Relaxed structures: C2/m Pt3Si(10-1) on Im-3m W(110)

1 cell of Pt3Si(10-1) on 6 of W(110), with [101] along [1-1-1]; the film is strained by −1.4% and −2.6% in the plane and +2.1% along its normal. The learned potential PET-MAD placed the film on the substrate, for up to three pairs of terminations. DFT then relaxed up to 6 Å on each side of the interface, with the rest of the substrate held and the rest of the film rigid, and the same atoms of each slab alone.

The interface (30 Pt, 10 Si and 36 W atoms), relaxed in r2SCAN+rVV10:
76
Lattice="-5.4713 0 0 0 -7.7376 0 0 0 40.32" pbc="T T F"
W -4.559 -6.445 7.211
W -1.823 -6.445 7.211
W -5.47 -3.866 7.211
W -2.735 -3.866 7.211
W -3.647 -1.287 7.211
W -0.911 -1.287 7.211
W -5.47 -7.736 9.362
W -2.734 -7.736 9.362
W -3.646 -5.157 9.362
W -0.911 -5.157 9.362
W -4.558 -2.578 9.362
W -1.823 -2.578 9.362
W -4.559 -6.448 11.59
W -1.824 -6.448 11.59
W -2.736 -3.869 11.59
W 0 -3.869 11.59
W -3.647 -1.29 11.59
W -0.912 -1.29 11.59
W -2.74 -7.733 13.828
W -0.003 -7.734 13.822
W -3.645 -5.161 13.818
W -0.91 -5.157 13.83
W -4.558 -2.58 13.825
W -1.823 -2.578 13.818
W -3.655 -1.288 16.049
W -0.918 -1.29 16.049
W -4.565 -6.455 16.075
W -1.819 -6.456 16.072
W -5.465 -3.875 16.055
W -2.726 -3.87 16.05
W -3.558 -5.135 18.226
W -1.821 -2.583 18.245
W -0.851 -5.167 18.337
W -4.555 -2.578 18.285
W -2.785 -0.02 18.294
W -0.032 -0.016 18.297
Pt -3.153 -3.67 20.344
Pt -4.577 -6.229 20.355
Si -1.312 -1.186 20.354
Pt -1.813 -6.537 20.475
Pt -0.459 -3.534 20.528
Pt -4.288 -1.148 20.578
Si -0.046 -5.529 22.387
Pt -3.158 -5.23 22.455
Pt -2.26 -1.218 22.481
Si -5.335 -1.825 22.566
Pt -1.06 -3.749 23.465
Pt -4.091 -7.354 23.904
Pt -1.377 -6.673 23.935
Pt -3.782 -3.098 23.987
Pt -0.449 -1.379 24.812
Si -3.15 -5.304 24.996
Si -2.787 -1.307 25.288
Pt -5.47 -5.205 25.82
Pt -4.261 -7.646 26.627
Pt -1.525 -7.336 26.631
Pt -1.524 -3.071 26.631
Pt -4.261 -2.763 26.628
Pt -3.054 -5.204 27.438
Si -0.309 -1.335 27.834
Si -5.459 -5.204 28.158
Pt -2.674 -1.335 28.618
Pt -4.259 -6.947 29.317
Pt -4.26 -3.46 29.319
Pt -1.507 -6.615 29.379
Pt -1.506 -3.796 29.378
Pt -0.287 -1.335 30.171
Si -3.102 -5.205 30.505
Si -2.647 -1.339 30.993
Pt -5.387 -5.204 31.281
Pt -4.174 -7.614 32.095
Pt -1.448 -7.337 32.148
Pt -1.447 -3.074 32.149
Pt -4.174 -2.798 32.101
Pt -2.926 -5.206 32.712
Si -0.251 -1.335 33.128

The strained slab of C2/m Pt3Si(10-1) alone (30 Pt and 10 Si atoms), relaxed in r2SCAN+rVV10:
40
Lattice="-5.4713 0 0 0 -7.7376 0 0 0 26.88" pbc="T T F"
Si -2.973 -1.279 6.948
Pt -0.245 -5.148 7.391
Pt -1.769 -7.273 7.908
Pt -1.769 -3.023 7.908
Pt -4.523 -7.561 7.976
Pt -4.523 -2.735 7.977
Pt -3.292 -5.148 8.741
Si -0.582 -1.279 9.088
Si -0.084 -5.148 9.614
Pt -2.916 -1.279 9.908
Pt -4.399 -6.896 10.742
Pt -1.682 -6.562 10.673
Pt -1.682 -3.734 10.673
Pt -4.399 -3.4 10.743
Pt -0.506 -1.279 11.465
Si -3.188 -5.148 11.912
Si -2.85 -1.28 12.252
Pt -0.122 -5.149 12.635
Pt -4.384 -7.59 13.442
Pt -1.649 -7.28 13.445
Pt -1.648 -3.016 13.445
Pt -4.384 -2.707 13.442
Pt -3.178 -5.148 14.253
Si -0.432 -1.279 14.649
Si -0.111 -5.148 14.972
Pt -2.798 -1.28 15.432
Pt -4.383 -6.891 16.131
Pt -4.383 -3.404 16.134
Pt -1.631 -6.559 16.194
Pt -1.63 -3.74 16.193
Pt -0.411 -1.279 16.986
Si -3.226 -5.149 17.32
Si -2.771 -1.283 17.808
Pt -0.039 -5.148 18.096
Pt -4.298 -7.558 18.91
Pt -4.298 -2.742 18.915
Pt -1.571 -7.282 18.962
Pt -1.57 -3.018 18.964
Pt -3.05 -5.15 19.527
Si -0.375 -1.279 19.943
